Relaxed point defects in La2MgO2Se2 (P-4m2)

Each is one defect in a periodic cell, named by the atoms that it adds and removes. Nearby atoms may have rearranged, and its site needn't be the most stable one. Unless it was free, the lattice is the bulk crystal's, which may come from another functional.

Sb in place of one Se atom (La16Mg8O16SbSe15, charge +1), relaxed in r2SCAN:
56
Lattice="-8.1002 -8.1002 0 8.1002 -8.1002 0 0 -8.1002 9.3285" pbc="T T T"
Mg 4.16 -12.009 0.066
Mg -0.04 -8.41 0.117
Mg -3.936 -8.244 0.064
Mg -0.04 -3.743 0.114
Se -2.022 -12.164 1.579
Se 2.063 -12.181 1.573
Se 2.033 -8.151 1.637
Se -6.032 -8.075 1.571
Se 6.077 -8.095 1.579
Se 2.029 -4.001 1.638
Se -2.027 -8.217 1.764
Se -2.026 -3.939 1.758
La -0.01 -18.22 3.4
La -4.057 -14.176 3.396
La -0.016 -14.177 3.4
La 4.021 -14.176 3.421
La -4.068 -10.126 3.408
La -0.009 -10.133 3.4
La 4.032 -10.129 3.406
La -0.006 -6.076 3.387
O -0.003 -16.207 4.617
O -2.044 -14.177 4.609
O -4.07 -12.157 4.65
O -0.003 -12.147 4.616
O 6.065 -10.15 4.631
O -6.092 -10.124 4.644
O -2.035 -10.103 4.633
O 2.008 -10.128 4.645
O -0.004 -8.098 4.633
O 4.03 -8.097 4.648
O -2.039 -6.077 4.649
O -0.004 -4.055 4.632
O 4.02 -16.2 4.662
O 1.993 -14.176 4.67
O 4.019 -12.153 4.663
O 2.025 -6.076 4.661
La -2.031 -16.25 5.812
La -6.111 -12.125 5.845
La -2.029 -12.104 5.813
La 1.991 -8.126 5.846
La 2.002 -16.223 5.862
La 6.065 -12.156 5.862
La 2.001 -12.132 5.862
La -2.036 -8.096 5.864
Se 0.105 -22.277 7.649
Se -0.006 -18.314 7.642
Se -0.003 -10.037 7.642
Se -4.058 -18.217 7.654
Se 4.046 -18.238 7.655
Se 3.853 -14.174 7.705
Se -3.241 -14.174 7.98
Sb -0.478 -14.178 8.004
Mg 0.018 -20.298 9.296
Mg -8.081 -16.154 9.298
Mg 4.024 -16.217 9.306
Mg 4.023 -12.135 9.309

Sb in place of one Se atom (La16Mg8O16SbSe15, charge +3), loosely relaxed in r2SCAN:
56
Lattice="-8.1002 -8.1002 0 8.1002 -8.1002 0 0 -8.1002 9.3285" pbc="T T T"
Mg 4.112 -8.191 0.023
Mg -4.199 -7.806 0.019
Mg -4.235 -12.024 0.079
Mg 0.084 -3.929 0.204
Se -1.968 -12.057 1.419
Se -2.041 -7.962 1.494
Se 1.954 -7.943 1.508
Se 2.12 -12.106 1.627
Se 6.077 -8.04 1.633
Se -6.137 -8.018 1.651
Se -2.006 -3.998 1.668
Se 2.073 -3.881 1.821
La 0.046 -10.079 3.333
La 0.02 -18.168 3.431
La -4.003 -14.117 3.405
La 0.056 -14.147 3.437
La 4.049 -14.127 3.448
La 4.139 -10.108 3.401
La -4.057 -10.036 3.38
La 0.008 -6.026 3.363
O -1.982 -10.07 4.547
O -4.012 -16.155 4.615
O -6.041 -14.151 4.602
O -4.002 -12.085 4.596
O 0.03 -12.087 4.618
O -6.054 -10.096 4.647
O 2.07 -10.049 4.564
O 0.036 -8.076 4.574
O 0.016 -4.028 4.619
O -2.004 -18.185 4.679
O 4.077 -16.151 4.659
O 0.013 -16.147 4.718
O 6.086 -14.154 4.659
O -1.972 -14.113 4.673
O 2.022 -14.128 4.738
O 4.085 -12.097 4.688
La -2.031 -16.162 5.85
La -6.039 -12.135 5.83
La -2.029 -12.029 5.812
La 2.05 -12.027 5.8
La -1.964 -8.1 5.813
La 2.04 -8.035 5.821
La 2.061 -16.247 5.881
La 6.16 -12.124 5.86
Se -0.052 -22.43 7.639
Se 0.066 -18.443 7.642
Se 4.115 -18.155 7.636
Se -3.923 -14.05 7.627
Se 0.083 -10.266 7.681
Se -3.961 -18.096 7.813
Se 3.437 -14.111 7.959
Sb 0.896 -14.769 8.801
Mg 0.237 -20.476 9.247
Mg -1.776 -18.016 9.267
Mg -3.964 -12.057 9.3
Mg -0.02 -8.201 9.309

Sb in place of one Se atom (La16Mg8O16SbSe15, charge +2, atomic moments summing to 0.5 μB), loosely relaxed in r2SCAN:
56
Lattice="-8.1002 -8.1002 0 8.1002 -8.1002 0 0 -8.1002 9.3285" pbc="T T T"
Mg -4.198 -7.823 0.026
Mg 4.016 -8.212 0.086
Mg 3.874 -3.954 0.075
Mg 0.076 -3.867 0.14
Se -1.959 -12.058 1.414
Se -2.086 -7.988 1.538
Se 2.121 -12.136 1.628
Se -6.139 -8.022 1.642
Se 6.085 -8.038 1.621
Se 2.073 -8.047 1.709
Se -2.001 -3.987 1.655
Se 2.068 -3.883 1.798
La 0.087 -10.067 3.345
La 0.039 -6.055 3.333
La 0.017 -18.176 3.41
La -4.014 -14.161 3.409
La 0.056 -14.152 3.425
La 4.058 -14.129 3.444
La -4.044 -10.05 3.386
La 4.101 -10.077 3.42
O -6.041 -14.15 4.622
O -3.995 -12.098 4.6
O 0.038 -12.097 4.609
O -6.053 -10.103 4.637
O -1.973 -10.078 4.555
O 2.069 -10.072 4.641
O 0.039 -8.075 4.591
O -2.002 -6.06 4.639
O 0.024 -4.038 4.594
O -1.995 -18.183 4.675
O -3.994 -16.157 4.689
O 0.023 -16.16 4.682
O 4.081 -16.158 4.656
O -1.965 -14.123 4.665
O 2.033 -14.14 4.705
O 4.079 -12.11 4.696
La -6.037 -12.134 5.822
La 2.034 -12.072 5.837
La 6.163 -12.128 5.833
La -2.009 -12.05 5.811
La -1.965 -8.103 5.812
La 2.04 -8.04 5.846
La -1.989 -16.159 5.865
La 2.055 -16.241 5.872
Se -0.06 -22.388 7.629
Se 0.064 -18.426 7.638
Se 4.116 -18.156 7.64
Se -3.929 -14.058 7.64
Se 0.067 -10.161 7.656
Se -3.949 -18.111 7.824
Se 3.414 -14.139 7.96
Sb 0.758 -14.552 8.545
Mg 0.24 -20.451 9.244
Mg -1.768 -18.004 9.281
Mg -3.967 -12.053 9.302
Mg -0.029 -8.151 9.308

Sb in place of one Se atom (La32Mg16O32SbSe31, charge -1), relaxed in r2SCAN:
112
Lattice="8.1002 8.1002 -9.3285 8.1002 -8.1002 -9.3285 -8.1002 8.1002 -9.3285" pbc="T T T"
La 8.1 6.068 -24.564
O 8.1 8.081 -23.363
O 6.057 10.125 -23.363
O 4.048 4.046 -23.308
O 6.077 6.061 -23.329
O 10.123 6.061 -23.328
La 6.084 4.052 -22.084
La 10.116 4.052 -22.085
La 6.087 8.11 -22.09
Se 4.053 2.025 -20.28
Se 8.101 2.025 -20.306
Se 12.15 2.025 -20.28
Se 8.101 5.982 -20.293
Se 4.062 6.078 -20.281
Se 3.991 10.125 -20.294
Mg 8.101 0.04 -18.653
Mg 0.002 4.049 -18.656
Mg 8.1 4.011 -18.653
Mg 4.063 4.056 -18.656
Mg 12.14 4.056 -18.655
Mg 0.003 8.106 -18.656
Mg 4.075 8.111 -18.656
Mg 0.002 12.141 -18.655
Mg 8.101 7.989 -18.621
Se 2.034 -0.006 -17.04
Se 6.082 0.011 -17.016
Se 10.12 0.012 -17.017
Se 14.17 -0.004 -17.04
Se 6.081 4.04 -17.016
Se 10.12 4.04 -17.017
Se 2.034 4.057 -17.039
Se 2.031 8.107 -17.035
Se 6.051 8.051 -16.973
Se 2.031 12.141 -17.034
La 4.051 -2.027 -15.216
La 8.1 -2.019 -15.209
La 12.15 -2.026 -15.216
La 0.001 2.024 -15.22
La 4.057 2.025 -15.229
La 8.1 2.025 -15.211
La 12.142 2.026 -15.23
La 0.001 6.083 -15.235
La 4.05 6.077 -15.216
La 8.1 6.069 -15.209
La 0 10.125 -15.231
La 4.051 10.126 -15.221
O 4.053 -4.054 -13.979
O 6.077 -2.024 -13.972
O 10.123 -2.024 -13.973
O 4.063 0 -13.995
O 8.1 0.001 -13.978
O 12.138 0.001 -13.996
O 2.043 2.025 -14.034
O 6.08 2.025 -13.983
O 10.12 2.025 -13.983
O 8.1 4.049 -13.978
O 0 4.069 -14.037
O 4.063 4.05 -13.996
O 12.138 4.05 -13.995
O -2.022 6.089 -14
O 2.023 6.09 -14
O 6.077 6.074 -13.973
O 10.123 6.074 -13.974
O -4.052 8.104 -13.98
O 0 8.109 -14.001
O 4.052 8.105 -13.979
O -2.025 10.125 -13.995
O 2.025 10.125 -13.995
O 0 12.142 -14.002
La 6.077 -4.053 -12.759
La 10.125 -4.052 -12.76
La 2.012 0.01 -12.761
La -2.012 4.039 -12.762
La 2.012 4.039 -12.762
La -2.016 8.097 -12.756
La 2.016 8.098 -12.756
La 6.075 8.102 -12.76
La 6.069 0.005 -12.746
La 10.133 0.005 -12.747
La 6.068 4.046 -12.747
La 10.132 4.045 -12.747
Se 8.105 -6.077 -10.957
Se 4.041 -2.021 -10.951
Se 8.101 -2.028 -10.95
Sb 0 2.025 -10.952
Se 4.113 2.025 -10.963
Se 8.108 2.023 -10.96
Se -4.039 6.071 -10.952
Se 4.039 6.072 -10.951
Se 0.001 6.168 -10.964
Se 8.101 6.075 -10.949
Mg 4.028 0.012 -9.326
Mg -4.027 4.039 -9.327
Mg 4.028 4.04 -9.326
Mg 0 4.161 -9.292
Mg -8.098 8.1 -9.327
Mg -4.037 8.095 -9.327
Mg 4.04 8.095 -9.327
Se 6.071 -4.044 -7.712
Se 6.073 0.009 -7.707
Se 6.073 4.043 -7.707
Se 2.05 -0.049 -7.644
Se -2.05 4.1 -7.644
Se 2.05 4.101 -7.644
La 4.051 -2.024 -5.888
La 0 2.025 -5.92
La 4.05 2.025 -5.892
O 0 0.004 -4.664
O -2.02 2.025 -4.665
O 2.02 2.025 -4.665
O 0 4.046 -4.664
La 2.025 0 -3.432

Sb in place of one Se atom (La32Mg16O32SbSe31, atomic moments summing to 0.5 μB), relaxed in r2SCAN:
112
Lattice="8.1002 8.1002 -9.3285 8.1002 -8.1002 -9.3285 -8.1002 8.1002 -9.3285" pbc="T T T"
La 8.1 6.057 -24.582
O 8.1 8.077 -23.355
O 4.046 4.045 -23.311
O 6.077 6.058 -23.341
O 10.122 6.058 -23.34
O 6.072 10.125 -23.333
La 6.08 4.042 -22.092
La 10.12 4.042 -22.092
La 6.082 8.073 -22.12
Se 4.051 2.024 -20.285
Se 8.099 2.025 -20.316
Se 12.147 2.023 -20.283
Se 8.1 5.975 -20.301
Se 4.063 6.067 -20.285
Se 4.152 10.125 -20.253
Mg 4.057 0.005 -18.65
Mg 12.142 0.003 -18.651
Mg 8.1 0.057 -18.651
Mg 4.058 4.043 -18.65
Mg 8.099 3.993 -18.651
Mg 12.141 4.044 -18.651
Mg 0.001 8.092 -18.652
Mg 0.001 12.157 -18.652
Mg 0.001 0.005 -18.647
Mg 0 4.043 -18.647
Mg 8.099 7.863 -18.553
Mg 4.076 8.073 -18.645
Se 2.033 -0.002 -17.024
Se 6.082 0.015 -17.011
Se 10.117 0.014 -17.012
Se 14.168 -0.005 -17.027
Se 6.082 4.036 -17.011
Se 10.117 4.036 -17.012
Se 2.033 4.05 -17.025
Se 6.053 8.043 -16.966
Se 2.034 8.103 -17.04
Se 2.034 12.148 -17.04
La 0 6.093 -15.254
La 4.058 -2.033 -15.221
La 8.1 -2.016 -15.192
La 12.141 -2.033 -15.223
La 0 2.025 -15.229
La 4.053 2.025 -15.219
La 8.099 2.025 -15.196
La 12.146 2.025 -15.221
La 4.057 6.082 -15.222
La 8.1 6.065 -15.193
La 0 10.125 -15.241
La 4.049 10.125 -15.22
O 4.054 -4.055 -13.982
O 6.076 -2.019 -13.964
O 10.123 -2.019 -13.965
O 4.056 -0.004 -13.989
O 8.1 0.005 -13.957
O 12.144 -0.004 -13.99
O 2.026 2.026 -14.002
O 6.07 2.025 -13.96
O 10.129 2.025 -13.961
O 8.1 4.045 -13.957
O -0.001 4.073 -14.027
O 4.055 4.053 -13.988
O 12.144 4.054 -13.989
O -2.023 6.093 -14.012
O 2.021 6.092 -14.011
O 6.075 6.069 -13.965
O 10.124 6.069 -13.965
O -4.054 8.105 -13.983
O 0 8.108 -14.01
O 4.054 8.104 -13.982
O -2.023 10.125 -14.002
O 2.023 10.125 -14.001
O 0 12.142 -14.01
La 6.076 -4.059 -12.754
La 10.124 -4.059 -12.754
La 2.017 -0.026 -12.791
La -2.019 4.076 -12.791
La 2.016 4.076 -12.79
La -2.02 8.109 -12.763
La 2.019 8.108 -12.763
La 6.076 8.108 -12.754
La 6.066 -0.004 -12.736
La 10.133 -0.004 -12.737
La 6.066 4.054 -12.735
La 10.133 4.054 -12.737
Se 8.1 -6.076 -10.952
Se 4.041 -2.031 -10.956
Se -4.038 6.082 -10.956
Se 4.041 6.078 -10.955
Se -0.001 6.175 -10.971
Se 8.101 -2.031 -10.948
Se 3.949 2.024 -10.923
Se 8.1 2.024 -10.941
Se 8.101 6.08 -10.947
Sb 0.003 2.025 -10.802
Mg 4.025 -0.025 -9.315
Mg -4.024 4.075 -9.316
Mg 4.025 4.074 -9.315
Mg -0.001 4.288 -9.224
Se 6.067 -4.049 -7.699
Se 6.068 0.001 -7.71
Se 6.068 4.047 -7.71
Se 2.045 -0.056 -7.64
Se -2.047 4.107 -7.638
Se 2.045 4.106 -7.64
La 4.042 -2.017 -5.894
La 0 2.025 -5.916
La 4.051 2.025 -5.892
O 0 0.004 -4.661
O -2.019 2.025 -4.67
O 2.019 2.025 -4.67
O 0 4.046 -4.661
La 2.023 0.008 -3.426
